Relaxed surfaces of In4Ni3Rb (R-3m)

Miller indices refer to the conventional cell with roughly a = 5.2 Å, c = 45.0 Å. A slab's termination, or an adsorbate's site, needn't be the most stable one. Unless it was free, the lattice is the bulk crystal's, which may come from another functional.

A (0001) slab (8 In, 6 Ni and 2 Rb atoms), relaxed in r2SCAN+rVV10:
16
Lattice="5.2098 0 0 -2.6049 4.5118 0 0 0 28.7623" pbc="T T F"
Rb 0 0 7.819
In 2.605 1.504 10.061
In 0 3.008 10.061
In 0 0 12.183
Ni 2.605 0 12.242
Ni -1.303 2.256 12.242
Ni 1.303 2.256 12.242
In 2.605 1.504 14.381
In 0 3.008 14.381
Ni 2.605 0 16.52
Ni -1.302 2.256 16.52
Ni 1.302 2.256 16.52
In 0 0 16.58
In 2.605 1.504 18.701
In 0 3.008 18.701
Rb 0 0 20.944

A (01-12) slab (24 In, 18 Ni and 6 Rb atoms), relaxed in r2SCAN+rVV10:
48
Lattice="5.2098 0 0 0 15.19 0 0 0 28.323" pbc="T T F"
Rb 0 5.53 7.455
In 0 1.959 7.944
Ni 2.605 2.081 8.128
In 2.605 10.873 8.269
In 2.605 14.859 8.908
In 0 10.411 9.485
Ni 1.315 12.703 9.489
Ni 3.894 12.703 9.489
In 2.605 4.042 9.721
Ni 1.314 1.696 10.185
Ni 3.896 1.696 10.185
Rb 2.605 7.841 10.417
In 0 14.67 10.474
In 0 3.715 11.264
Ni 0 12.227 11.535
In 2.605 12.133 11.61
Ni 0 1.259 12.374
In 2.605 1.278 12.377
In 0 9.748 12.48
Rb 2.605 5.403 13.189
In 0 14.022 13.432
Ni 1.274 11.733 13.755
Ni 3.936 11.733 13.755
In 2.605 9.449 14.014
In 0 3.061 14.309
Ni 1.331 0.777 14.568
Ni 3.879 0.777 14.568
In 2.605 13.678 14.891
Rb 0 7.107 15.134
In 2.605 2.761 15.843
In 0 11.232 15.946
Ni 2.605 11.251 15.949
In 0 0.377 16.713
Ni 2.605 0.283 16.788
In 2.605 8.795 17.059
In 2.605 13.029 17.849
Rb 0 4.669 17.906
Ni 1.291 10.814 18.138
Ni 3.919 10.814 18.138
In 0 8.468 18.602
In 2.605 2.098 18.838
Ni 1.289 14.997 18.834
Ni 3.92 14.997 18.834
In 0 12.841 19.415
In 0 1.636 20.054
Ni 0 10.429 20.195
In 2.605 10.551 20.379
Rb 2.605 6.98 20.868

A (10-11) slab (24 In, 18 Ni and 6 Rb atoms), relaxed in r2SCAN+rVV10 with the first 20 atoms held:
48
Lattice="5.2098 0 0 -2.6049 14.965 0 0 0 28.9316" pbc="T T F"
Ni 2.605 2.132 12.004
In 0 2.172 12.002
Ni 0 12.833 12.439
In 2.605 12.793 12.441
Rb 2.605 8.566 12.868
In 2.605 4.449 13.284
In 2.605 0.154 13.717
In 0 10.806 14.153
Ni 1.3 2.359 14.252
Ni 3.909 2.359 14.252
Ni -1.3 13.059 14.68
Ni 1.3 13.059 14.68
In 0 4.612 14.779
In 0 0.3 15.214
In 2.605 10.97 15.648
Rb 2.605 6.852 16.064
Ni 0 2.586 16.493
In 2.605 2.626 16.491
In 0 13.246 16.93
Ni 2.605 13.286 16.928
Rb 0 8.685 7.483
In 0 12.387 7.968
Ni 2.605 12.323 8.162
In 0 3.749 8.794
In 2.605 14.689 9.118
In 2.605 10.259 9.626
Ni 1.3 1.83 9.864
Ni 3.91 1.83 9.864
In 2.605 4.096 10.136
Ni -1.312 12.577 10.221
Ni 1.312 12.577 10.221
In 0 14.759 10.702
In 0 10.479 11.132
Rb 0 6.482 11.224
Rb 0 8.937 17.708
In 0 4.94 17.799
In 0 0.659 18.229
Ni 1.312 2.842 18.711
Ni 3.898 2.842 18.711
In 2.605 11.323 18.796
Ni -1.3 13.589 19.067
Ni 1.3 13.589 19.067
In 2.605 5.16 19.306
In 2.605 0.73 19.814
In 0 11.669 20.138
Ni 2.605 3.095 20.769
In 0 3.031 20.963
Rb 0 6.733 21.448

A (11-23) slab (40 In, 30 Ni and 10 Rb atoms), relaxed in r2SCAN+rVV10 with the first 30 atoms held:
80
Lattice="9.0236 0 0 -1.5039 15.1154 0 0 0 29.4645" pbc="T T F"
In 3.008 15.022 12.543
Ni 7.522 14.982 12.536
In 1.504 2.022 12.913
In 7.52 2.01 12.911
Ni 0.753 10.535 13.082
Ni 5.265 10.535 13.078
Rb 4.512 4.09 13.275
Rb 7.52 6.087 13.624
Ni 0.751 14.758 13.817
Ni 5.263 14.757 13.821
In 1.504 8.155 13.986
In 4.512 8.167 13.988
Ni 3.006 10.311 14.363
In 7.52 10.271 14.356
In 1.504 12.424 14.733
In 4.512 12.419 14.732
Ni 3.01 14.533 15.102
In 7.52 14.573 15.109
In 3.008 1.561 15.477
In 6.016 1.573 15.479
Ni 0.753 10.087 15.644
Ni 5.265 10.086 15.648
Rb 0 3.641 15.841
Rb 3.008 5.638 16.19
Ni 0.751 14.308 16.386
Ni 5.263 14.309 16.383
In 0 7.718 16.554
In 6.016 7.706 16.552
In 3.008 9.822 16.922
Ni 7.517 9.862 16.929
Rb 7.988 8.581 6.921
Ni 0.784 11.227 8.386
In 4.757 9.506 8.527
Ni 6.869 0.463 9.034
In 1.861 8.916 9.132
Rb 4.336 5.859 9.222
In 7.453 11.295 9.277
Ni 2.975 11.218 9.36
In 4.583 13.221 9.448
In 1.538 13.391 9.571
Ni 4.651 0.244 10.036
In 0.138 0.375 9.971
In 6.106 2.531 10.249
In 3.105 2.273 10.292
Rb 0.186 4.702 10.32
Ni 0.733 10.935 10.616
Ni 5.264 11.026 10.564
Ni 2.285 0.063 11.25
Ni 6.802 0.066 11.291
In 5.96 8.614 11.323
In -0.048 8.544 11.398
In 3.025 10.676 11.835
Ni 7.528 10.741 11.838
In -0.007 12.877 12.171
In 6.025 12.868 12.187
In -0.01 11.976 17.277
In 6.023 11.967 17.294
Ni 7.511 14.103 17.627
In 2.991 14.167 17.629
In 1.56 1.115 18.142
In 7.568 1.184 18.067
Ni 0.717 9.663 18.173
Ni 5.235 9.666 18.215
Ni 5.283 13.909 18.849
Ni 0.751 13.818 18.9
Rb 7.334 5.027 19.144
In 1.413 7.197 19.215
In 4.414 7.455 19.172
Ni 2.869 9.485 19.428
In 7.382 9.353 19.494
In 4.478 11.453 19.894
In 1.433 11.623 20.016
Ni 3.041 13.626 20.104
Rb 3.184 3.87 20.243
In 7.586 13.549 20.188
In 5.658 0.812 20.332
Ni 0.65 9.266 20.431
In 2.762 0.222 20.937
Ni 5.232 13.617 21.078
Rb 8.555 1.147 22.544

A (02-21) slab (40 In, 30 Ni and 10 Rb atoms), relaxed in r2SCAN+rVV10 with the first 32 atoms held:
80
Lattice="5.2098 0 0 -2.6049 29.8164 0 0 0 28.0288" pbc="T T F"
In 0 19.033 11.817
Rb 0 23.166 12.026
Ni 1.3 12.54 12.241
Ni 3.909 12.54 12.241
In 0 27.408 12.24
Ni 2.605 27.448 12.244
Ni 0 1.913 12.456
In 2.605 1.953 12.46
Ni -1.304 16.821 12.459
Ni 1.304 16.821 12.459
Rb 2.605 6.195 12.675
In 2.605 10.329 12.883
In 2.605 14.64 13.101
In 2.605 18.969 13.32
In 2.605 25.187 13.634
In 2.605 29.516 13.852
In 0 4.011 14.07
Rb 0 8.144 14.279
In 0 12.386 14.493
Ni 2.605 12.426 14.497
Ni -1.304 27.335 14.494
Ni 1.304 27.335 14.494
Ni 1.304 1.799 14.712
Ni 3.905 1.799 14.712
In 0 16.748 14.713
Ni 2.605 16.708 14.709
Rb 0 20.99 14.928
In 0 25.123 15.136
In 0 29.435 15.354
In 2.605 3.947 15.573
In 2.605 10.165 15.887
In 2.605 14.494 16.105
Rb 0 5.062 6.901
In 0 1.8 7.986
Ni 2.605 2.113 8.144
In 0 25.602 9.228
In 0 29.646 9.237
Rb 2.605 8.742 9.278
In 2.605 4.325 9.429
Rb 2.605 20.377 9.456
In 2.605 12.566 9.974
Ni 0 12.509 10.146
Ni -1.316 27.606 10.094
Ni 1.316 27.606 10.094
Ni 1.321 2.044 10.224
Ni 3.889 2.044 10.224
In 2.605 16.801 10.176
Ni 0 16.993 10.349
In 2.605 25.339 10.502
In 2.605 29.704 10.835
In 0 4.179 10.987
In 0 10.319 11.378
In 0 14.713 11.407
In 2.605 18.779 16.42
Ni 1.298 12.325 16.712
Ni 3.911 12.325 16.712
In 2.605 27.103 16.668
Ni 0 27.207 16.757
In 0 1.774 16.9
Ni -1.296 16.56 16.863
Ni 1.296 16.56 16.863
Ni 2.605 1.689 16.978
Rb 0 6.161 17.348
In 0 10.057 17.462
In 0 14.493 17.698
In 0 18.55 17.828
In 0 24.854 18.126
In 0 29.282 18.395
In 2.605 3.812 18.676
Ni 0 12.206 18.796
Ni -1.296 27.12 18.849
Ni 1.296 27.12 18.849
In 2.605 12.333 18.963
Rb 2.605 21.446 18.961
Ni 1.287 1.545 19.084
Ni 3.923 1.545 19.084
In 2.605 25.058 19.477
In 2.605 29.189 19.713
Rb 2.605 8.843 19.894
In 0 3.534 19.994

A (10-14) slab (24 In, 18 Ni and 6 Rb atoms), relaxed in r2SCAN+rVV10 with the first 18 atoms held:
48
Lattice="5.2098 0 0 0 16.0586 0 0 0 28.8973" pbc="T T F"
In 2.605 1.188 12.133
In 2.605 8.11 12.581
In 0 10.654 13.175
Ni 2.605 10.692 13.162
In 0 1.763 13.523
Ni 1.3 15.511 13.647
Ni 3.909 15.511 13.647
In 2.605 13.244 13.75
Rb 2.605 4.273 14.131
Rb 0 6.715 14.766
In 0 13.803 15.147
Ni 1.304 11.536 15.251
Ni 3.905 11.536 15.251
In 2.605 9.225 15.374
Ni 0 0.296 15.735
In 2.605 0.334 15.722
In 0 2.878 16.317
In 0 9.8 16.764
In 0 15.533 8.214
Rb 2.605 6.054 8.677
In 2.605 9.422 8.895
Ni 0 9.127 9.136
In 2.605 0.097 9.29
In 0 11.639 9.455
Ni 1.308 13.851 9.614
Ni 3.902 13.851 9.614
Rb 0 2.881 10.021
In 0 7.423 11.044
In 2.605 12.084 10.968
Ni 1.284 9.839 11.099
Ni 3.925 9.839 11.099
In 0 14.738 11.603
Ni 2.605 14.66 11.565
In 2.605 12.309 17.295
Ni 0 12.387 17.332
Ni 1.321 1.149 17.798
Ni 3.889 1.149 17.798
In 2.605 3.565 17.853
In 0 14.962 17.93
Rb 2.605 8.107 18.876
Ni 1.297 13.195 19.284
Ni 3.913 13.195 19.284
In 2.605 15.407 19.443
In 0 10.891 19.607
Ni 2.605 1.861 19.761
In 0 1.566 20.002
Rb 0 4.934 20.221
In 2.605 11.514 20.683

A (02-21) slab (40 In, 30 Ni and 10 Rb atoms), relaxed in r2SCAN+rVV10 with the first 24 atoms held:
80
Lattice="5.2098 0 0 -2.6049 29.8164 0 0 0 26.8511" pbc="T T F"
Rb 2.605 6.195 11.497
In 2.605 10.329 11.706
In 2.605 14.64 11.923
In 2.605 18.969 12.142
In 2.605 25.187 12.456
In 2.605 29.516 12.675
In 0 4.011 12.892
Rb 0 8.144 13.101
In 0 12.386 13.315
Ni 2.605 12.426 13.32
Ni -1.304 27.335 13.316
Ni 1.304 27.335 13.316
Ni 1.304 1.799 13.535
Ni 3.905 1.799 13.535
In 0 16.748 13.536
Ni 2.605 16.708 13.531
Rb 0 20.99 13.75
In 0 25.123 13.959
In 0 29.435 14.176
In 2.605 3.947 14.395
In 2.605 10.165 14.709
In 2.605 14.494 14.928
In 2.605 18.805 15.145
Rb 2.605 22.938 15.354
Rb 2.605 8.716 8.03
Rb 2.605 20.272 8.127
In 0 25.584 8.06
In 0 29.745 8.293
In 2.605 4.093 8.454
In 2.605 12.549 8.83
Ni -1.29 27.587 8.938
Ni 1.29 27.587 8.938
Ni 0 12.502 8.987
In 2.605 16.799 9.049
Ni 1.316 2.012 9.147
Ni 3.894 2.012 9.147
Ni 0 16.993 9.193
In 2.605 25.317 9.371
In 2.605 29.677 9.622
In 0 4.214 9.794
In 0 10.307 10.195
In 0 14.707 10.236
In 0 19.091 10.572
Rb 0 22.961 10.685
Ni 2.605 27.449 11.046
Ni 1.292 12.543 11.098
Ni 3.918 12.543 11.098
In 0 27.371 11.123
Ni 0 1.92 11.262
In 2.605 1.969 11.343
Ni -1.292 16.81 11.312
Ni 1.292 16.81 11.312
Ni 1.292 12.324 15.539
Ni 3.917 12.324 15.539
In 2.605 27.165 15.508
Ni 0 27.214 15.589
In 0 1.762 15.728
Ni 2.605 1.684 15.805
Ni -1.292 16.591 15.754
Ni 1.292 16.591 15.754
Rb 0 6.173 16.167
In 0 10.043 16.279
In 0 14.427 16.615
In 0 18.827 16.656
In 0 24.919 17.057
In 0 29.273 17.23
In 2.605 3.816 17.48
Ni 0 12.14 17.658
Ni -1.316 27.122 17.704
Ni 1.316 27.122 17.704
In 2.605 12.334 17.802
Ni 1.29 1.547 17.913
Ni 3.92 1.547 17.913
Ni 0 16.631 17.864
In 2.605 16.584 18.022
In 2.605 25.041 18.397
In 2.605 29.205 18.558
Rb 2.605 8.862 18.725
In 0 3.549 18.791
Rb 2.605 20.417 18.821

A (01-11) slab (56 In, 42 Ni and 14 Rb atoms), relaxed in r2SCAN+rVV10 with the first 50 atoms held:
112
Lattice="5.2098 0 0 -2.6049 44.895 0 0 0 28.0928" pbc="T T F"
In 0 3.693 11.812
In 2.605 18.67 11.813
Ni -1.304 42.083 11.91
Ni 1.304 42.083 11.91
Rb 0 35.724 12.024
Rb 0 7.811 12.228
Ni 1.304 1.452 12.343
Ni 3.905 1.452 12.343
In 2.605 24.865 12.439
In 0 39.842 12.44
In 0 12.037 12.655
Ni 2.605 12.077 12.661
In 2.605 29.177 12.875
In 0 44.137 12.874
Ni 2.605 16.342 13.087
In 0 16.382 13.094
In 2.605 3.554 13.31
In 2.605 33.472 13.308
Ni -1.304 26.966 13.406
Ni 1.304 26.966 13.406
Rb 0 20.608 13.521
Rb 2.605 37.59 13.724
Ni -1.3 31.231 13.839
Ni 1.3 31.231 13.839
In 2.605 9.748 13.935
In 0 24.725 13.937
In 2.605 41.816 14.151
Ni 0 41.855 14.157
In 2.605 14.061 14.371
In 0 29.021 14.37
Ni 2.605 1.226 14.584
In 0 1.266 14.59
In 2.605 18.356 14.805
In 0 33.333 14.806
Ni 1.304 11.85 14.902
Ni 3.905 11.85 14.902
Rb 0 5.492 15.017
Rb 2.605 22.473 15.221
Ni 1.3 16.115 15.335
Ni 3.909 16.115 15.335
In 0 9.609 15.433
In 0 39.527 15.432
In 2.605 26.7 15.647
Ni 0 26.739 15.654
In 0 13.904 15.867
In 0 43.84 15.867
Ni 0 31.005 16.08
In 2.605 31.044 16.086
In 2.605 3.24 16.301
In 0 18.217 16.302
Rb 2.605 20.231 7.867
In 0 25.456 8.042
In 0 29.577 8.499
In 2.605 16.683 8.628
Ni 0 16.787 8.802
In 0 33.699 8.898
Ni -1.289 27.396 9.048
Ni 1.289 27.396 9.048
In 2.605 25.117 9.356
Rb 2.605 5.124 9.498
In 0 10.395 9.52
Ni -1.291 31.6 9.473
Ni 1.291 31.6 9.473
In 0 14.442 9.786
In 2.605 29.444 9.838
In 2.605 1.51 10.072
In 0 18.875 10.231
In 2.605 33.774 10.246
Ni 0 1.662 10.284
Ni 1.311 12.342 10.526
Ni 3.898 12.342 10.526
Rb 0 22.728 10.569
In 2.605 10.055 10.809
Ni 1.293 16.573 10.876
Ni 3.917 16.573 10.876
In 2.605 40.088 11.018
Ni 2.605 27.173 11.149
In 0 27.085 11.221
In 2.605 44.206 11.24
In 2.605 14.395 11.357
Ni 2.605 31.439 11.577
In 0 31.494 11.665
Ni -1.298 41.65 16.359
Ni 1.298 41.65 16.359
Ni 1.303 0.987 16.728
Ni 3.906 0.987 16.728
Rb 2.605 35.468 16.715
Ni 0 11.613 16.984
In 0 24.402 17.006
In 2.605 39.368 17.007
In 2.605 11.799 17.188
Ni 0 15.952 17.416
In 0 28.68 17.374
In 2.605 43.782 17.479
In 2.605 15.884 17.595
In 0 2.947 17.725
Rb 2.605 8.181 17.728
Ni -1.321 26.496 17.876
Ni 1.321 26.496 17.876
In 0 33.027 17.901
Ni -1.288 30.736 18.219
Ni 1.288 30.736 18.219
Ni 2.605 41.449 18.439
Rb 2.605 19.696 18.478
In 2.605 24.173 18.552
In 0 41.623 18.636
In 2.605 28.657 18.975
In 2.605 32.699 19.171
Rb 0 38.118 19.408
Ni 2.605 26.317 19.947
In 0 26.613 20.123
Rb 0 23.294 21.03

A (10-10) slab (56 In, 42 Ni and 14 Rb atoms), relaxed in r2SCAN+rVV10 with the first 44 atoms held:
112
Lattice="5.2098 0 0 0 44.6677 0 0 0 27.9338" pbc="T T F"
Ni 0 2.143 12.46
In 2.605 2.184 12.462
Rb 2.605 6.431 12.462
In 2.605 10.57 12.462
In 2.605 14.887 12.462
In 2.605 19.221 12.462
In 2.605 25.447 12.462
In 2.605 29.781 12.462
In 2.605 34.098 12.462
Rb 2.605 38.237 12.462
Ni 0 42.524 12.464
In 2.605 42.484 12.462
Ni 1.304 27.635 13.213
Ni 3.905 27.635 13.213
Ni 1.3 31.922 13.215
Ni 3.909 31.922 13.215
In 0 0.003 13.966
In 0 4.32 13.966
Rb 0 8.458 13.966
In 0 12.706 13.966
Ni 2.605 12.746 13.968
Ni 2.605 17.033 13.963
In 0 17.073 13.966
Rb 0 21.32 13.966
In 0 25.459 13.966
In 0 29.776 13.966
In 0 34.11 13.966
In 0 40.336 13.966
Ni 1.304 2.143 14.719
Ni 3.905 2.143 14.719
Ni 1.3 42.524 14.717
Ni 3.909 42.524 14.717
In 2.605 -0.003 15.47
In 2.605 4.332 15.47
In 2.605 10.558 15.47
In 2.605 14.892 15.47
In 2.605 19.209 15.47
Rb 2.605 23.347 15.47
Ni 0 27.635 15.472
In 2.605 27.595 15.47
Ni 0 31.922 15.467
In 2.605 31.962 15.47
Rb 2.605 36.21 15.47
In 2.605 40.348 15.47
In 0 25.642 8.025
In 0 29.812 8.095
In 0 33.959 8.141
Rb 2.605 20.32 8.371
Rb 0 37.608 8.428
Ni 1.287 27.675 8.835
Ni 3.923 27.675 8.835
Ni 1.308 31.923 8.855
Ni 3.902 31.923 8.855
In 2.605 25.43 9.356
In 2.605 29.785 9.415
In 2.605 40.531 9.415
In 2.605 4.112 9.507
In 2.605 16.89 9.5
In 2.605 34.221 9.468
In 2.605 44.658 9.53
Ni 0 17.026 9.661
Ni 1.296 2.09 10.301
Ni 3.914 2.09 10.301
Ni 1.308 42.546 10.297
Ni 3.902 42.546 10.297
Rb 0 23.142 10.793
In 0 4.328 10.858
In 0 14.794 10.872
In 0 19.247 10.869
Ni 2.605 27.633 10.944
Ni 2.605 31.935 10.949
In 0 40.356 10.883
In 0 44.653 10.92
In 0 27.552 11.027
In 0 32.039 11.033
In 0 10.723 11.073
Ni 1.298 17.021 11.745
Ni 3.912 17.021 11.745
Ni 1.309 12.779 11.812
Ni 3.901 12.779 11.812
Ni 1.301 12.742 16.187
Ni 3.909 12.742 16.187
Ni 1.293 17.033 16.192
Ni 3.917 17.033 16.192
Ni 2.605 2.18 16.803
Ni 2.605 42.499 16.811
In 0 2.07 17.007
In 0 10.501 17.039
In 0 19.293 16.97
In 0 29.739 16.989
In 0 42.691 16.997
In 0 14.908 17.141
In 0 25.446 17.05
In 0 34.115 17.101
Rb 0 5.868 17.552
Ni 1.289 31.871 17.623
Ni 3.921 31.871 17.623
Ni 1.321 27.616 17.708
Ni 3.889 27.616 17.708
Rb 0 39.154 17.889
Ni 0 12.689 18.307
Ni 0 17.164 18.298
In 2.605 33.917 18.386
In 2.605 13.066 18.453
In 2.605 17.101 18.463
In 2.605 25.376 18.613
In 2.605 29.876 18.582
Rb 2.605 20.951 18.997
Rb 2.605 9.809 19.56
Ni 2.605 27.649 19.788
In 0 27.969 19.932
Rb 0 24.759 21.167

A (21-31) slab (56 In, 42 Ni and 14 Rb atoms), relaxed in r2SCAN+rVV10 with the first 46 atoms held:
112
Lattice="13.7838 0 0 2.9537 14.9001 0 0 0 28.6766" pbc="T T F"
In 11.815 0.089 12.006
Ni 6.399 2.239 12.206
Ni 13.294 2.239 12.209
In 14.768 10.658 12.171
In 0.985 4.437 12.409
Ni 9.354 12.856 12.374
Ni 16.243 12.856 12.372
In 0.985 0.106 12.574
In 3.938 10.692 12.739
Rb 3.938 6.557 12.897
In 3.938 2.312 13.059
Ni 10.829 2.272 13.062
In 6.892 12.848 13.226
Ni 13.785 12.888 13.222
Rb 6.892 8.604 13.388
In 6.892 4.468 13.545
In 6.892 0.154 13.71
Ni 1.476 2.304 13.91
Ni 8.371 2.304 13.913
In 9.846 10.723 13.876
In 9.846 4.502 14.113
Ni 4.431 12.921 14.078
Ni 11.32 12.921 14.076
In 9.846 0.171 14.278
In 12.799 10.757 14.443
Rb 12.799 6.622 14.601
Ni 5.906 2.337 14.766
In 12.799 2.377 14.763
In 15.753 12.913 14.93
Ni 8.863 12.953 14.926
Rb 1.969 8.669 15.092
In 1.969 4.533 15.25
In 1.969 0.219 15.414
Ni 3.448 2.369 15.617
Ni 10.337 2.369 15.614
In 4.923 10.788 15.58
In 4.923 4.567 15.817
Ni 6.397 12.986 15.78
Ni 13.292 12.986 15.782
In 4.923 0.236 15.982
In 7.876 10.822 16.147
Rb 7.876 6.687 16.305
Ni 0.983 2.402 16.47
In 7.876 2.442 16.467
Ni 3.94 13.019 16.63
In 10.83 12.978 16.634
Ni 11.761 2.245 8.368
In 7.777 3.95 8.388
Rb 13.785 5.605 8.382
Rb 8.085 7.643 8.807
In 10.822 10.76 8.782
In 10.871 14.884 8.763
Ni 9.407 2.057 8.949
In 13.921 14.811 9.044
In 10.551 4.419 9.176
Ni 12.282 12.809 9.158
In 13.785 10.676 9.28
Ni 5.313 12.717 9.305
Rb 3.096 8.606 9.429
In 13.888 2.058 9.664
Ni 6.9 2.085 9.805
In 2.875 12.739 9.789
Ni 9.863 12.817 9.923
In 3.002 4.25 10.145
In 2.921 0.128 10.174
In 5.958 10.567 10.473
Ni 4.46 2.194 10.603
Ni 11.335 2.198 10.575
In 5.929 4.416 10.635
Ni 14.277 12.813 10.64
Ni 7.337 12.806 10.696
In 5.791 0.029 10.869
In 8.828 10.642 10.993
Ni 1.979 2.207 11.359
In 8.866 2.297 11.422
Rb 11.689 8.215 11.413
Ni 4.91 12.84 11.556
In 11.82 12.754 11.607
In 11.83 4.444 11.859
In 10.93 0.285 17.045
In 10.846 4.626 16.979
Ni 5.402 2.428 17.345
Ni 12.333 2.448 17.28
Rb 11.155 8.448 17.41
In 13.87 10.893 17.364
Ni 15.318 13.052 17.435
Ni 8.339 13.081 17.451
In 13.763 4.717 17.554
In 0.165 0.335 17.867
In 3.045 10.768 17.918
Ni 9.933 2.447 18.115
In 2.983 2.547 18.198
Ni 12.853 13.147 18.299
In 5.832 13.056 18.392
Rb 2.903 6.56 18.46
In 6.006 4.496 18.712
Ni 0.532 2.638 18.844
In 5.93 0.487 18.903
In 9.109 10.972 18.935
Ni 7.58 2.463 18.974
Ni 3.364 13.01 19.053
Ni 10.338 13.23 19.09
In 8.899 4.746 19.27
Rb 6.105 9.208 19.356
In 8.965 0.286 19.545
Ni 7.984 13.133 19.708
In 11.93 11.297 19.784
In 12.042 2.204 19.885
In 14.844 13.774 19.903
Ni 9.614 2.582 20.374
Rb 12.113 5.649 20.79
Rb 15.287 10.526 21.199
